Relaxed structures: I41/amd Sn(100) on Pnma PtGe(001)

7 cells of Sn(100) on 6 of PtGe(001), with [013] along [010]; the film is strained by +0.9% and −2.3% in the plane and +0.6% along its normal. The learned potential PET-MAD placed the film on the substrate, for up to three pairs of terminations. DFT then relaxed up to 6 Å on each side of the interface, with the rest of the substrate held and the rest of the film rigid, and the same atoms of each slab alone.

The interface (Ge48Pt48Sn56), relaxed in r2SCAN+rVV10:
152
Lattice="-11.1385 0 0 -3.7128 -11.5136 0 0 0 35.84" pbc="T T F"
Ge -10.21 -7.48 6.955
Ge -6.497 -7.48 6.955
Ge -2.784 -7.48 6.955
Ge -10.21 -1.723 6.955
Ge -6.497 -1.723 6.955
Ge -2.784 -1.723 6.955
Pt -12.07 -5.816 7.695
Pt -8.357 -5.816 7.695
Pt -4.644 -5.816 7.695
Pt -8.357 -0.06 7.695
Pt -4.644 -0.06 7.695
Pt -0.931 -0.06 7.695
Pt -12.072 -8.634 8.208
Pt -8.36 -8.634 8.208
Pt -4.647 -8.634 8.208
Pt -8.36 -2.877 8.208
Pt -4.647 -2.877 8.208
Pt -0.934 -2.877 8.208
Ge -13.924 -10.358 8.803
Ge -10.211 -10.358 8.803
Ge -6.498 -10.358 8.803
Ge -10.211 -4.601 8.803
Ge -6.498 -4.601 8.803
Ge -2.785 -4.601 8.803
Ge -12.067 -6.86 9.966
Ge -8.354 -6.86 9.966
Ge -4.641 -6.86 9.966
Ge -8.354 -1.103 9.966
Ge -4.641 -1.103 9.966
Ge -0.929 -1.103 9.966
Pt -10.213 -8.611 10.607
Pt -6.501 -8.611 10.607
Pt -2.788 -8.611 10.607
Pt -10.213 -2.855 10.607
Pt -6.501 -2.855 10.607
Pt -2.788 -2.855 10.607
Pt -13.924 -11.487 11.263
Pt -10.211 -11.487 11.263
Pt -6.498 -11.487 11.263
Pt -10.211 -5.73 11.263
Pt -6.498 -5.73 11.263
Pt -2.785 -5.73 11.263
Ge -12.067 -9.705 11.912
Ge -8.354 -9.705 11.912
Ge -4.641 -9.705 11.912
Ge -12.067 -3.948 11.912
Ge -8.354 -3.948 11.912
Ge -4.641 -3.948 11.912
Ge -10.197 -7.508 13
Ge -6.506 -7.518 12.979
Ge -2.783 -7.521 13.009
Ge -10.213 -1.76 12.98
Ge -6.494 -1.767 13.008
Ge -2.773 -1.752 12.998
Pt -12.077 -11.49 13.624
Pt -8.357 -11.47 13.632
Pt -12.076 -5.717 13.636
Pt -4.663 -5.733 13.627
Pt -4.633 -11.455 13.657
Pt -8.343 -5.704 13.66
Pt -12.032 -8.58 14.297
Pt -8.339 -8.579 14.304
Pt -4.676 -8.614 14.3
Pt -8.381 -2.864 14.3
Pt -4.608 -2.823 14.3
Pt -0.913 -2.824 14.291
Ge -13.894 -10.399 14.974
Ge -10.217 -10.422 14.959
Ge -6.526 -10.396 14.972
Ge -10.239 -4.651 14.964
Ge -2.797 -4.676 14.958
Ge -6.473 -4.63 14.987
Ge -4.723 -6.911 16.091
Ge -8.317 -6.799 16.107
Ge -8.418 -1.153 16.078
Ge -0.895 -1.037 16.092
Ge -12.086 -6.884 16.17
Ge -4.649 -1.116 16.154
Pt -10.109 -8.623 16.634
Pt -2.809 -8.588 16.618
Pt -2.681 -2.861 16.61
Pt -6.502 -2.817 16.644
Pt -6.587 -8.581 16.73
Pt -10.293 -2.834 16.687
Pt -10.362 -11.484 17.305
Pt -6.493 -11.431 17.292
Pt -10.202 -5.683 17.294
Pt -2.964 -5.727 17.312
Pt -13.82 -11.375 17.405
Pt -6.4 -5.59 17.425
Ge -4.629 -9.747 17.97
Ge -12.031 -9.525 17.964
Ge -12.143 -4.151 18.02
Ge -8.365 -3.973 17.959
Ge -4.572 -3.784 17.972
Ge -8.434 -9.919 18.062
Sn -7.111 -7.566 19.299
Sn -10.884 -1.803 19.268
Sn -3.151 -6.762 19.805
Sn -6.761 -1.089 19.77
Sn -9.735 -6.256 19.919
Sn -2.392 -0.419 19.928
Sn -13.098 -11.003 20.367
Sn -5.83 -5.145 20.44
Sn -11.733 -8.296 20.474
Sn -4.229 -2.62 20.502
Sn -4.812 -9.077 20.619
Sn -8.577 -3.271 20.589
Sn -1.592 -4.426 20.717
Sn -9.066 -10.219 20.762
Sn -1.212 -1.075 22.731
Sn -8.844 -6.627 22.833
Sn -6.292 -8.243 23.25
Sn -12.9 -7.67 23.206
Sn -4.327 -6.017 23.204
Sn -5.687 -1.723 23.184
Sn -7.458 -10.958 23.267
Sn -3.542 -10.026 23.312
Sn -11.399 -5.083 23.334
Sn -9.778 -2.618 23.28
Sn -8.258 -0.083 23.303
Sn -10.218 -9.2 23.395
Sn -7.039 -4.344 23.36
Sn -2.985 -3.384 23.365
Sn -13.015 -10.993 26.134
Sn -9.162 -9.921 26.138
Sn -4.528 -9.348 26.134
Sn -11.814 -8.276 26.138
Sn -7.18 -7.704 26.134
Sn -3.328 -6.631 26.138
Sn -9.832 -6.059 26.134
Sn -5.98 -4.987 26.138
Sn -12.484 -4.414 26.134
Sn -8.632 -3.342 26.138
Sn -3.998 -2.769 26.134
Sn -11.284 -1.697 26.138
Sn -6.65 -1.125 26.134
Sn -2.797 -0.052 26.138
Sn -7.589 -10.909 28.91
Sn -3.542 -9.958 28.931
Sn -10.241 -9.264 28.91
Sn -6.194 -8.313 28.931
Sn -12.893 -7.619 28.91
Sn -8.846 -6.669 28.931
Sn -4.406 -5.974 28.91
Sn -11.498 -5.024 28.931
Sn -7.058 -4.329 28.91
Sn -3.011 -3.379 28.931
Sn -9.71 -2.684 28.91
Sn -5.663 -1.734 28.931
Sn -1.224 -1.04 28.91
Sn -8.315 -0.089 28.931

The strained slab of I41/amd Sn(100) alone (Sn56), relaxed in r2SCAN+rVV10:
56
Lattice="-11.1385 0 0 -3.7128 -11.5136 0 0 0 21.6" pbc="T T F"
Sn -13.255 -10.84 6.619
Sn -9.024 -10.011 6.608
Sn -4.77 -9.194 6.621
Sn -11.678 -8.365 6.604
Sn -7.422 -7.55 6.615
Sn -3.191 -6.721 6.6
Sn -10.073 -5.907 6.618
Sn -5.843 -5.076 6.605
Sn -1.587 -4.261 6.625
Sn -8.496 -3.431 6.602
Sn -4.241 -2.615 6.621
Sn -11.148 -1.786 6.597
Sn -6.892 -0.971 6.616
Sn -2.659 -0.142 6.599
Sn -7.546 -10.924 9.335
Sn -10.201 -9.277 9.338
Sn -12.853 -7.633 9.334
Sn -4.365 -5.988 9.334
Sn -7.018 -4.343 9.337
Sn -9.67 -2.699 9.332
Sn -1.182 -1.055 9.331
Sn -3.631 -9.897 9.359
Sn -6.284 -8.251 9.356
Sn -8.934 -6.606 9.356
Sn -11.585 -4.963 9.361
Sn -3.1 -3.317 9.36
Sn -5.753 -1.672 9.356
Sn -8.404 -0.027 9.357
Sn -13.072 -10.958 12.263
Sn -9.22 -9.885 12.267
Sn -4.586 -9.313 12.263
Sn -11.872 -8.241 12.267
Sn -7.238 -7.668 12.263
Sn -3.385 -6.596 12.267
Sn -9.89 -6.023 12.263
Sn -6.037 -4.951 12.267
Sn -12.542 -4.379 12.263
Sn -8.689 -3.306 12.267
Sn -4.055 -2.734 12.263
Sn -11.341 -1.661 12.267
Sn -6.707 -1.089 12.263
Sn -2.855 -0.017 12.267
Sn -7.646 -10.873 15.038
Sn -10.298 -9.228 15.038
Sn -12.95 -7.583 15.038
Sn -4.464 -5.939 15.038
Sn -7.116 -4.294 15.038
Sn -9.768 -2.649 15.038
Sn -1.281 -1.004 15.038
Sn -3.599 -9.923 15.06
Sn -6.251 -8.278 15.06
Sn -8.903 -6.633 15.06
Sn -11.555 -4.988 15.06
Sn -3.069 -3.343 15.06
Sn -5.721 -1.699 15.06
Sn -8.373 -0.054 15.06
